Relaxed structures from a DFT study of an O vacancy holding one H in amorphous InGaZnO4 of low density (5.53 g/cm³)

They can include metastable forms and reference structures, such as a clean host or a free molecule. Learned potentials proposed many of the starting structures, and made any amorphous part.

A periodic cell (24 Ga, 1 H, 24 In, 95 O and 24 Zn atoms, charge -1), relaxed in r2SCAN:
168
Lattice="13.1285 0 0 0 13.1285 0 0 0 13.1285" pbc="T T T"
O 5.26 1.833 0.129
O 8.173 3.255 0.147
Ga 11.735 0.302 0.162
Zn 6.254 3.585 0.203
Zn 0.009 10.708 0.291
O 3.131 4.902 0.403
O 11.22 11.618 0.383
O 1.541 7.361 0.505
In 5.859 10.002 0.522
Zn 1.529 0.748 0.636
Zn 9.58 10.147 0.599
O 0.438 4.101 0.679
Ga 6.304 0.328 0.832
O 3.59 9.666 0.772
In 10.071 6.564 0.874
O 6.151 8.016 0.878
O 5.296 11.957 1.049
O 10.569 8.603 1.057
O 5.906 5.197 1.204
Zn 0.339 6.007 1.255
O 7.852 10.607 1.272
In 3.275 11.648 1.3
O 12.938 0.934 1.41
O 10.73 4.534 1.379
Ga 2.208 8.688 1.534
Zn 9.164 3.37 1.707
Ga 4.171 5.015 1.921
O 0.594 9.775 1.89
Zn 4.299 1.81 2.05
Zn 12.999 2.693 1.983
O 2.862 0.489 2.064
Zn 12.068 8.663 2.2
O 8.717 6.225 2.427
O 6.174 1.173 2.467
In 6.66 6.822 2.54
O 12.693 6.853 2.746
O 3.988 3.466 2.917
O 4.546 6.407 3.115
O 2.402 8.327 3.304
In 7.923 10.61 3.304
O 9.729 2.814 3.384
O 12.871 3.802 3.421
O 3.156 11.142 3.352
Zn 11.023 4.353 3.491
O 7.553 8.596 3.623
Zn 2.013 0.12 3.796
Zn 1.404 10.17 3.859
O 6.144 11.581 3.92
Ga 6.264 0.319 4.085
O 10.974 8.256 4.11
In 9.239 6.984 4.303
Ga 3.702 7.562 4.269
Ga 4.547 10.741 4.441
Ga 12.659 7.439 4.468
O 1.811 1.891 4.553
O 7.073 6.267 4.639
O 9.456 11.026 4.571
O 7.951 0.528 4.744
O 4.883 8.931 4.747
O 0.989 11.935 4.669
O 4.696 0.991 4.869
Ga 9.045 2.044 4.873
Ga 0.655 3.284 4.899
In 3.645 2.973 4.952
O 10.474 5.423 4.982
O 0.448 8.926 4.966
O 2.064 4.352 5.444
Zn 10.289 9.526 5.413
Ga 6.879 4.766 5.588
In 6.772 8.501 5.6
Zn 9.312 12.545 5.726
O 7.974 3.248 5.773
O 5.184 4.12 5.877
O 0.028 6.365 5.906
O 10.216 1.18 6.038
O 3.241 6.915 5.987
O 12.403 3.365 6.123
O 8.814 8.111 6.088
O 4.28 11.417 6.12
Ga 1.754 5.872 6.37
Ga 4.157 0.312 6.514
Ga 1.175 12.086 6.478
O 7.056 10.374 6.724
In 11.57 5.239 6.75
Zn 0.338 9.206 6.796
O 11.499 9.699 6.873
O 2.442 0.109 7.056
In 12.032 1.63 7.129
O 12.715 12.811 7.09
O 3.771 2.233 7.258
O 7.447 5.196 7.324
O 1.494 10.568 7.432
O 6.239 7.757 7.507
Ga 5.564 11.166 7.457
Ga 5.019 3.511 7.645
O 9.581 11.764 7.565
Ga 8.156 3.51 7.669
Zn 11.534 11.489 7.71
O 5.529 13.003 7.656
In 4.405 6.939 7.799
O 10.474 6.66 7.877
In 8.284 7.006 7.905
Ga 8.383 10.437 8.059
H 9.61 3.454 8.171
O 1.646 5.731 8.229
O 6.565 2.74 8.33
Zn 2.279 1.448 8.418
Zn 6.956 0.675 8.499
O 0.622 2.43 8.51
O 4.55 5.019 8.595
In 11.137 8.574 8.595
O 0.157 8.45 8.655
Zn 2.858 10.129 8.692
O 12.014 4.862 8.813
O 3.069 8.141 8.805
In 9.36 0.559 8.851
O 9.026 8.869 8.851
O 11.251 1.263 9.01
O 4.714 10.607 9.029
Ga 1.489 7.31 9.215
O 7.306 11 9.393
In 0.715 4.251 9.548
O 11.64 10.608 9.477
Ga 10.661 5.76 9.714
O 8.766 6.091 9.791
Zn 0.295 10.009 10.021
O 1.708 0.549 10.127
Zn 6.045 9.506 10.053
In 12.906 1.343 10.271
O 6.415 0.301 10.448
Zn 6.401 2.296 10.389
O 2 10.665 10.397
Zn 5.041 12.041 10.443
O 4.514 2.639 10.545
O 11.044 7.52 10.526
O 8.246 2.708 10.588
In 4.331 4.751 10.655
O 6.803 7.982 10.793
O 0.929 6.998 10.93
O 9.557 12.875 10.902
O 2.253 4.558 10.978
In 8.869 8.081 10.992
O 10.46 4.595 11.186
Ga 2.055 12.263 11.242
O 13.126 3.163 11.307
In 11.009 11.293 11.325
In 7.763 11.798 11.331
In 8.395 4.678 11.403
O 4.252 6.688 11.406
O 6.273 4.707 11.608
O 12.451 12.94 11.619
O 9.242 10.099 11.735
O 5.991 10.692 11.697
O 3.792 12.832 11.686
Ga 12.521 7.683 11.776
Ga 3.975 1.518 11.88
O 12.625 9.555 11.881
In 8.96 1.54 12.128
Zn 2.557 6.668 12.21
In 6.124 6.75 12.382
O 8.524 6.576 12.532
Ga 1.862 3.802 12.641
O 2.441 2.066 12.741
In 11.713 3.98 12.666
O 7.82 0.06 13.032
O 10.791 1.875 13.032
O 12.006 6.382 12.968
O 1.555 11.991 13.079

A periodic cell (24 Ga, 1 H, 24 In, 95 O and 24 Zn atoms, charge -1), relaxed in HSE06:
168
Lattice="13.1285 0 0 0 13.1285 0 0 0 13.1285" pbc="T T T"
O 5.265 1.84 0.146
O 10.606 1.807 0.104
O 8.195 3.229 0.106
Ga 11.667 0.304 0.231
Zn 6.31 3.602 0.249
Zn 0.013 10.717 0.293
O 3.222 4.906 0.446
O 11.223 11.6 0.404
O 1.591 7.361 0.512
In 5.858 10.001 0.517
Zn 1.518 0.746 0.611
Zn 9.579 10.129 0.602
O 0.488 4.145 0.664
Ga 6.288 0.318 0.826
O 3.591 9.676 0.776
In 10.061 6.562 0.882
O 6.146 8.017 0.875
O 10.587 8.589 1.045
O 5.279 11.949 1.029
O 10.764 4.528 1.332
O 5.956 5.198 1.263
Zn 0.379 6.046 1.274
O 7.847 10.581 1.287
In 3.272 11.645 1.317
O 12.933 0.977 1.388
Zn 9.45 3.042 1.512
Ga 2.226 8.693 1.548
Zn 12.98 2.749 1.941
O 0.603 9.771 1.884
Ga 4.232 5.015 1.976
O 2.845 0.48 2.054
Zn 4.295 1.803 2.065
Zn 12.065 8.659 2.211
O 8.752 6.334 2.448
O 6.157 1.14 2.467
In 6.689 6.844 2.549
O 12.718 6.871 2.759
O 4.006 3.459 2.946
O 4.577 6.421 3.148
O 9.764 2.743 3.341
O 2.414 8.31 3.308
In 7.897 10.601 3.31
O 3.16 11.112 3.346
O 12.838 3.793 3.429
Zn 10.971 4.31 3.505
O 7.486 8.617 3.649
Zn 1.967 0.153 3.781
Zn 1.397 10.169 3.854
O 6.132 11.576 3.924
Ga 6.255 0.312 4.091
O 10.981 8.23 4.138
In 9.252 6.962 4.346
Ga 3.706 7.561 4.289
O 1.811 1.912 4.547
Ga 12.673 7.437 4.48
Ga 4.539 10.734 4.45
O 9.446 11.012 4.547
O 7.104 6.246 4.632
O 7.944 0.517 4.732
O 0.991 11.941 4.657
Ga 9.048 2.021 4.834
O 4.857 8.934 4.81
O 4.709 1.005 4.891
Ga 0.645 3.29 4.89
In 3.643 2.976 4.969
O 10.464 5.391 5.006
O 0.456 8.922 4.973
O 2.057 4.347 5.444
Zn 10.289 9.525 5.407
Ga 6.889 4.751 5.579
In 6.76 8.491 5.615
O 7.985 3.231 5.74
Zn 9.317 12.534 5.704
O 5.192 4.118 5.882
O 0.027 6.352 5.91
O 10.222 1.167 6.001
O 3.235 6.891 5.999
O 12.416 3.354 6.143
O 8.801 8.105 6.09
O 4.276 11.437 6.114
Ga 1.748 5.854 6.382
Ga 4.15 0.322 6.522
Ga 1.17 12.092 6.465
O 7.031 10.354 6.748
In 11.577 5.231 6.759
Zn 0.325 9.235 6.797
O 11.488 9.706 6.883
O 2.427 0.13 7.031
In 12.015 1.613 7.108
O 12.701 12.805 7.053
O 3.764 2.243 7.267
O 7.486 5.175 7.303
O 1.503 10.581 7.418
O 6.237 7.708 7.496
Ga 5.542 11.164 7.453
Ga 5.014 3.518 7.645
Ga 8.165 3.48 7.638
O 9.566 11.752 7.553
Zn 11.524 11.497 7.725
O 5.496 12.993 7.683
In 4.398 6.929 7.796
O 10.474 6.664 7.872
In 8.286 6.991 7.901
H 9.626 3.416 8.138
Ga 8.37 10.434 8.065
O 1.631 5.718 8.241
O 6.563 2.738 8.305
Zn 2.239 1.438 8.413
Zn 6.946 0.676 8.477
O 0.604 2.437 8.536
O 4.552 5.022 8.607
In 11.125 8.582 8.591
O 0.143 8.459 8.653
Zn 2.851 10.114 8.696
In 9.353 0.547 8.829
O 12.026 4.897 8.817
O 3.056 8.121 8.789
O 9.021 8.864 8.844
O 11.251 1.214 8.978
O 4.712 10.597 9.024
Ga 1.467 7.309 9.194
O 7.308 10.996 9.406
O 11.629 10.624 9.496
In 0.705 4.24 9.571
Ga 10.648 5.774 9.697
O 8.758 6.102 9.789
Zn 0.283 10.011 10.029
O 1.638 0.516 10.119
Zn 6.04 9.514 10.07
In 12.867 1.345 10.276
O 6.439 0.32 10.438
Zn 6.407 2.311 10.361
O 1.995 10.663 10.391
Zn 5.068 12.061 10.418
O 11.039 7.532 10.516
O 4.527 2.673 10.572
O 8.254 2.73 10.553
In 4.337 4.767 10.667
O 6.814 8 10.82
O 0.928 7.041 10.921
O 9.533 12.873 10.884
O 2.245 4.569 11.015
In 8.87 8.082 10.986
O 10.454 4.622 11.173
Ga 2.078 12.26 11.225
O 13.038 3.168 11.28
In 10.998 11.319 11.337
In 7.761 11.785 11.33
In 8.399 4.676 11.412
O 4.268 6.694 11.405
O 6.281 4.736 11.636
O 3.797 12.871 11.624
O 9.25 10.103 11.735
O 5.989 10.703 11.703
O 12.348 13.011 11.663
Ga 12.509 7.706 11.756
Ga 3.995 1.54 11.896
O 12.624 9.565 11.882
In 8.909 1.514 12.072
Zn 2.559 6.733 12.163
In 6.134 6.76 12.385
O 8.549 6.582 12.525
In 11.786 4.159 12.622
O 2.446 2.081 12.736
Ga 1.968 3.844 12.712
O 7.79 0.043 13.011
O 12.024 6.403 12.96
O 1.569 11.997 13.058

A periodic cell (24 Ga, 24 In, 96 O and 24 Zn atoms), relaxed in r2SCAN:
168
Lattice="13.1285 0 0 0 13.1285 0 0 0 13.1285" pbc="T T T"
Ga 11.74 0.324 0.113
O 8.127 3.374 0.099
O 5.162 1.835 0.17
Zn 6.136 3.592 0.226
Zn 0.073 10.733 0.251
O 11.288 11.634 0.431
Zn 1.562 0.688 0.528
O 3.658 4.554 0.451
In 5.867 9.99 0.529
O 1.818 7.144 0.564
O 0.551 4.082 0.696
Zn 9.701 10.246 0.653
O 6.106 7.943 0.791
O 3.66 9.613 0.833
Ga 6.167 0.344 0.881
In 10.164 6.685 0.878
O 5.256 11.913 1.085
Zn 0.352 6.031 1.219
O 10.602 8.682 1.233
O 7.868 10.56 1.229
O 12.994 0.935 1.328
O 10.751 4.653 1.364
In 3.25 11.582 1.384
Ga 2.298 8.587 1.557
O 6.15 4.834 1.709
Zn 8.761 4.084 1.794
O 0.706 9.737 1.817
O 2.77 0.439 2.073
Zn 4.16 1.791 2.123
Zn 0.021 2.614 2.052
Ga 4.334 4.847 2.156
Zn 12.219 8.651 2.183
O 8.715 6.096 2.355
O 5.99 1.156 2.514
In 6.644 6.796 2.483
O 12.795 6.869 2.758
O 9.469 2.888 3.127
O 3.789 3.377 3.09
O 4.51 6.424 3.1
In 7.831 10.547 3.268
Zn 10.97 4.136 3.439
O 2.386 8.349 3.359
O 3.083 11.152 3.438
O 12.822 3.625 3.52
O 7.456 8.527 3.553
Zn 1.36 10.109 3.91
O 6.036 11.464 3.936
Zn 2.017 13.12 3.875
Ga 6.114 0.21 4.065
O 10.9 8.044 4.183
In 9.209 6.776 4.33
Ga 3.628 7.481 4.317
O 7.862 0.392 4.493
Ga 8.854 1.967 4.539
Ga 12.594 7.305 4.522
Ga 4.46 10.645 4.509
O 7.041 6.203 4.561
O 9.353 10.912 4.551
O 1.764 1.74 4.658
O 4.797 8.848 4.837
O 0.949 11.846 4.821
O 4.605 0.861 4.925
Ga 0.594 3.105 5.031
O 10.39 5.188 4.96
O 0.316 8.869 4.969
In 3.579 2.838 5.112
Zn 10.21 9.407 5.343
Ga 6.798 4.698 5.484
In 6.718 8.338 5.549
O 7.799 3.11 5.55
O 1.99 4.177 5.613
Zn 9.166 12.489 5.592
O 10.062 1.103 5.665
O 5.123 4.115 5.92
O 13.03 6.186 5.932
O 3.13 6.78 5.987
O 8.756 7.987 6.058
O 4.196 11.318 6.203
O 12.414 3.223 6.295
Ga 1.631 5.751 6.414
Ga 4.265 0.234 6.64
Ga 1.049 12.236 6.604
Zn 0.179 9.441 6.709
O 7.019 10.178 6.713
In 11.381 5.015 6.798
O 11.284 9.914 6.847
O 2.501 0.07 7.138
In 11.469 1.594 7.075
O 7.591 5.121 7.143
O 12.534 12.919 7.146
O 3.956 2.115 7.335
Ga 8.225 3.405 7.369
Ga 5.575 11.065 7.386
O 6.184 7.572 7.454
O 5.877 12.893 7.508
O 9.157 12.012 7.571
Ga 5.163 3.454 7.676
O 1.257 10.718 7.666
O 9.975 3.36 7.773
In 4.321 6.828 7.785
Zn 11.189 11.708 7.757
O 10.499 6.662 7.879
In 8.241 6.936 7.898
Ga 8.369 10.34 7.982
O 6.762 2.69 8.237
O 1.608 5.756 8.293
Zn 2.407 1.482 8.44
O 0.071 8.503 8.504
In 11.106 8.643 8.507
O 4.586 4.927 8.634
Zn 2.895 10.173 8.641
Zn 7.538 12.901 8.574
O 3.03 8.194 8.656
O 0.904 2.547 8.75
O 9.011 8.829 8.807
O 11.922 4.788 8.976
O 4.756 10.666 9.023
O 11.293 1.269 9.139
Ga 1.424 7.43 9.09
O 11.567 10.698 9.407
O 7.418 10.989 9.408
Zn 0.326 10.312 9.613
In 0.732 4.334 9.702
Ga 10.648 5.954 9.715
In 10.61 3.061 9.819
O 8.748 6.087 9.807
O 1.843 0.341 10.044
Zn 6.047 9.573 10.031
Zn 6.646 2.159 10.103
In 13.118 1.208 10.193
O 6.768 0.249 10.303
O 2.033 10.525 10.396
Zn 5.248 12.115 10.398
O 4.746 2.612 10.547
O 11.028 7.635 10.496
O 8.528 2.769 10.566
O 6.826 8.015 10.645
In 4.331 4.681 10.692
O 0.872 7.098 10.817
In 8.876 8.151 10.995
O 12.658 3.103 11.101
O 2.226 4.628 11.199
O 10.452 4.668 11.234
O 4.171 6.711 11.203
Ga 2.235 12.124 11.217
In 11.082 11.326 11.328
O 9.628 12.877 11.256
In 8.346 4.772 11.527
In 7.91 11.752 11.495
O 3.951 12.836 11.589
O 12.57 12.92 11.639
O 6.23 4.853 11.729
Ga 12.51 7.835 11.706
O 6.083 10.703 11.704
Ga 4.015 1.526 11.835
O 12.608 9.667 11.839
O 9.324 10.066 11.783
Zn 2.455 6.767 11.965
In 6 6.913 12.179
In 8.912 1.539 12.293
O 2.375 2.027 12.544
O 8.611 6.687 12.539
In 11.718 3.911 12.799
Ga 2.137 3.826 12.893
O 12.085 6.537 12.946
O 10.812 1.904 13.02
O 1.691 11.93 13.035
O 7.679 0.112 13.102

A periodic cell (24 Ga, 1 H, 24 In, 95 O and 24 Zn atoms, charge +1), relaxed in r2SCAN:
168
Lattice="13.1285 0 0 0 13.1285 0 0 0 13.1285" pbc="T T T"
O 5.164 1.855 0.019
Ga 11.505 0.265 0.146
O 7.724 0.111 0.205
Zn 6.196 3.57 0.181
Zn 0.051 10.697 0.249
O 1.357 7.485 0.321
O 11.19 11.525 0.42
In 5.589 9.887 0.52
O 2.976 5.117 0.57
Zn 1.413 0.727 0.661
O 0.404 4.107 0.668
In 10.013 6.468 0.84
O 6.116 7.968 0.798
O 3.471 9.663 0.798
Zn 9.793 10 0.767
Ga 6.069 0.374 0.854
O 10.685 8.429 1.089
O 5.227 11.882 1.061
O 5.843 5.193 1.171
Zn 0.349 6.01 1.232
O 7.955 10.549 1.158
O 12.776 1.004 1.265
Zn 9.373 2.851 1.285
O 10.644 4.415 1.253
Ga 2.088 8.653 1.53
In 3.203 11.641 1.464
Zn 4.024 1.908 1.911
Zn 12.813 2.725 1.927
O 0.589 9.838 1.925
Ga 4.148 5.079 1.995
O 2.708 0.468 2.148
Zn 12.146 8.65 2.231
O 8.721 6.319 2.428
O 5.857 1.222 2.465
In 6.664 6.859 2.499
O 12.817 6.873 2.762
O 3.824 3.507 2.901
O 4.584 6.469 3.149
O 9.643 2.642 3.152
In 7.814 10.71 3.226
O 2.336 8.251 3.28
O 12.661 3.779 3.406
Zn 10.766 4.257 3.414
O 7.452 8.709 3.544
O 3.146 11.095 3.477
O 6.017 11.598 3.865
Zn 2.037 0.144 3.967
Ga 6.012 0.332 4.047
Zn 1.435 10.196 3.963
O 11.03 8.277 4.129
In 9.256 7.057 4.291
Ga 3.664 7.584 4.288
Ga 12.73 7.462 4.478
O 9.353 11.087 4.527
Ga 8.822 1.992 4.601
O 7.096 6.39 4.59
Ga 4.513 10.79 4.643
O 7.735 0.501 4.652
O 1.701 1.904 4.668
Ga 0.576 3.347 4.81
O 4.511 0.957 4.942
O 10.364 5.377 4.925
O 4.781 8.966 4.875
In 3.572 2.986 4.957
O 0.469 8.963 5.04
O 1.15 11.937 4.953
O 2 4.413 5.335
Zn 10.322 9.634 5.317
Ga 6.898 4.829 5.434
In 6.742 8.564 5.541
O 7.969 3.289 5.571
O 5.183 4.237 5.695
Zn 8.938 12.485 5.765
O 10.026 1.135 5.85
O 13.115 6.35 5.897
O 3.189 6.932 6.006
O 8.808 8.227 6.058
O 12.419 3.35 6.164
O 4.379 11.555 6.306
Ga 1.72 5.863 6.372
O 7.03 10.497 6.573
Ga 4.194 0.416 6.715
H 9.827 1.492 6.727
In 11.505 5.236 6.655
Zn 0.26 9.407 6.817
Ga 1.285 12.18 6.752
O 11.391 9.938 6.872
O 7.565 5.245 7.138
O 3.825 2.377 7.199
O 12.738 12.86 7.23
In 12.642 1.736 7.346
O 2.513 0.202 7.443
Ga 8.223 3.538 7.485
Ga 5.086 3.682 7.466
O 6.267 7.832 7.489
O 1.408 10.641 7.727
Ga 5.716 11.364 7.666
O 9.298 11.967 7.698
O 10.539 6.732 7.838
In 8.287 7.037 7.837
In 4.407 7.052 7.767
Zn 11.295 11.743 7.761
O 5.583 0.093 7.929
Ga 8.341 10.313 7.872
O 6.597 2.918 8.153
O 1.532 5.738 8.227
O 4.524 5.104 8.491
O 0.102 8.489 8.619
In 11.116 8.69 8.564
O 0.919 2.503 8.723
Zn 2.681 1.641 8.814
O 11.835 4.658 8.754
O 3.033 8.168 8.813
O 9.005 8.885 8.83
Zn 2.949 10.156 8.796
O 11.403 1.433 9.04
O 4.751 10.661 9.145
In 10.188 3.066 9.176
Ga 1.438 7.353 9.164
O 7.21 10.989 9.168
Zn 6.048 1.518 9.306
O 11.612 10.691 9.43
Zn 8.328 12.597 9.431
Ga 10.654 5.908 9.637
In 0.687 4.376 9.665
O 8.746 6.098 9.722
Zn 0.335 10.202 9.787
Zn 6.067 9.485 10.04
O 4.296 2.372 10.182
O 8.482 2.667 10.319
In 13.027 1.296 10.419
O 6.872 0.304 10.529
O 1.854 0.615 10.467
In 4.334 4.612 10.498
O 11.042 7.551 10.502
O 2.018 10.606 10.494
Zn 5.405 12.07 10.562
O 0.816 6.784 10.812
O 6.761 7.935 10.773
O 10.422 4.494 10.955
In 8.824 7.979 10.999
O 2.308 4.406 11.069
O 9.374 12.542 11.098
O 12.979 3.196 11.259
In 8.293 4.574 11.316
O 4.179 6.566 11.33
In 11.035 11.151 11.349
Ga 2.254 12.166 11.333
O 6.181 4.639 11.53
O 12.313 12.916 11.644
O 3.994 12.789 11.67
Ga 3.865 1.502 11.765
Ga 12.56 7.685 11.773
O 12.639 9.554 11.839
O 6.132 10.61 11.761
In 8.56 1.357 11.888
O 9.359 9.846 11.866
Zn 2.523 6.64 12.189
In 6.027 6.661 12.323
In 7.957 11.434 12.275
O 8.493 6.429 12.478
In 11.705 4.127 12.579
Ga 1.951 3.84 12.809
O 2.508 2.092 12.926
O 11.955 6.31 12.885
O 10.389 1.702 13.03
O 8.061 3.172 13.05
O 1.604 11.99 13.118

A periodic cell (24 Ga, 1 H, 24 In, 95 O and 24 Zn atoms, charge +1), relaxed in HSE06:
168
Lattice="13.1285 0 0 0 13.1285 0 0 0 13.1285" pbc="T T T"
O 5.153 1.863 0.06
O 7.687 0.098 0.176
Ga 11.503 0.248 0.162
Zn 6.217 3.584 0.194
Zn 0.071 10.698 0.239
O 1.425 7.464 0.355
O 11.213 11.512 0.421
In 5.564 9.882 0.5
Zn 1.42 0.725 0.647
O 0.422 4.141 0.638
O 3.03 5.075 0.568
O 6.115 7.976 0.792
O 3.474 9.678 0.808
Zn 9.825 10.004 0.773
Ga 6.058 0.361 0.861
In 10.007 6.473 0.853
O 5.213 11.871 1.049
O 10.673 8.418 1.136
O 12.782 1.022 1.243
O 10.672 4.419 1.207
O 5.865 5.198 1.201
Zn 0.375 6.035 1.236
O 7.99 10.56 1.176
Zn 9.406 2.849 1.262
Ga 2.11 8.657 1.546
In 3.203 11.644 1.479
Zn 12.808 2.763 1.871
O 0.6 9.827 1.913
Zn 4.043 1.895 1.972
Ga 4.172 5.071 2.011
O 2.704 0.469 2.141
Zn 12.167 8.627 2.226
O 8.722 6.344 2.435
O 5.862 1.19 2.477
In 6.664 6.87 2.501
O 12.851 6.875 2.781
O 3.85 3.509 2.933
O 9.612 2.663 3.146
O 4.58 6.482 3.146
In 7.8 10.688 3.226
O 2.362 8.287 3.297
O 12.663 3.736 3.41
Zn 10.78 4.213 3.451
O 7.38 8.713 3.548
O 3.145 11.114 3.486
O 6.021 11.591 3.871
Zn 1.992 0.144 3.954
Zn 1.426 10.19 3.96
Ga 6.022 0.32 4.064
O 11.016 8.226 4.156
In 9.255 7.003 4.315
Ga 3.669 7.585 4.3
Ga 12.72 7.451 4.494
O 9.335 11.062 4.52
O 7.742 0.5 4.649
Ga 8.808 1.996 4.593
O 7.099 6.362 4.576
Ga 4.513 10.785 4.643
O 1.722 1.905 4.66
Ga 0.579 3.325 4.815
O 10.368 5.344 4.949
O 4.767 8.967 4.911
O 1.116 11.93 4.94
O 4.548 0.981 4.965
In 3.576 2.986 4.979
O 0.456 8.952 5.04
Zn 10.307 9.605 5.31
O 1.994 4.39 5.356
Ga 6.888 4.82 5.443
In 6.732 8.551 5.547
O 7.953 3.278 5.576
O 5.176 4.234 5.72
Zn 8.962 12.486 5.742
O 10.023 1.144 5.827
O 13.114 6.329 5.897
O 3.186 6.908 6.005
O 8.788 8.194 6.041
O 12.426 3.332 6.17
O 4.386 11.564 6.298
Ga 1.715 5.848 6.373
O 7.01 10.466 6.598
Ga 4.192 0.412 6.714
H 9.841 1.51 6.699
In 11.514 5.224 6.665
Ga 1.259 12.184 6.735
Zn 0.243 9.419 6.809
O 11.372 9.932 6.87
O 7.587 5.243 7.128
O 3.828 2.372 7.224
O 12.715 12.873 7.208
O 2.493 0.211 7.391
In 12.638 1.738 7.369
Ga 8.22 3.535 7.483
Ga 5.078 3.682 7.487
O 6.256 7.787 7.47
O 1.394 10.653 7.723
Ga 5.701 11.357 7.667
O 9.286 11.965 7.688
O 10.538 6.732 7.829
In 4.396 7.04 7.759
In 8.281 7.035 7.834
Zn 11.285 11.736 7.757
O 5.555 0.081 7.948
Ga 8.33 10.324 7.882
O 6.597 2.93 8.159
O 1.516 5.741 8.228
O 4.52 5.109 8.506
O 0.087 8.492 8.608
In 11.105 8.692 8.553
O 0.913 2.51 8.721
Zn 2.651 1.612 8.8
O 11.838 4.668 8.75
O 3.022 8.155 8.788
O 9 8.884 8.81
Zn 2.944 10.143 8.802
O 11.412 1.457 9.055
O 4.753 10.647 9.141
In 10.19 3.074 9.179
Ga 1.423 7.36 9.152
O 7.208 10.997 9.179
Zn 6.025 1.528 9.3
O 11.598 10.692 9.431
Zn 8.329 12.598 9.439
In 0.697 4.366 9.648
Ga 10.64 5.916 9.615
O 8.74 6.109 9.718
Zn 0.333 10.228 9.743
Zn 6.078 9.498 10.057
O 4.309 2.407 10.216
O 8.518 2.674 10.343
O 1.799 0.574 10.405
In 13.011 1.308 10.444
O 6.881 0.331 10.512
In 4.344 4.63 10.511
O 11.035 7.556 10.479
O 2.008 10.612 10.486
Zn 5.43 12.081 10.555
O 0.824 6.835 10.814
O 6.779 7.954 10.801
O 10.427 4.52 10.941
In 8.831 7.975 11
O 2.303 4.453 11.067
O 9.361 12.517 11.109
O 12.963 3.22 11.24
In 8.304 4.573 11.326
O 4.203 6.572 11.336
In 11.034 11.153 11.349
Ga 2.259 12.175 11.315
O 6.195 4.663 11.543
O 3.991 12.818 11.619
O 12.291 12.925 11.647
Ga 12.542 7.711 11.731
Ga 3.901 1.521 11.786
O 12.627 9.565 11.838
O 6.143 10.625 11.773
In 8.55 1.345 11.89
O 9.371 9.835 11.871
Zn 2.531 6.641 12.168
In 6.039 6.673 12.323
In 7.972 11.413 12.301
In 11.745 4.233 12.538
O 8.525 6.429 12.472
Ga 1.978 3.847 12.801
O 2.478 2.086 12.86
O 11.965 6.365 12.883
O 8.067 3.171 13.041
O 10.332 1.621 13.068
O 1.629 11.992 13.106
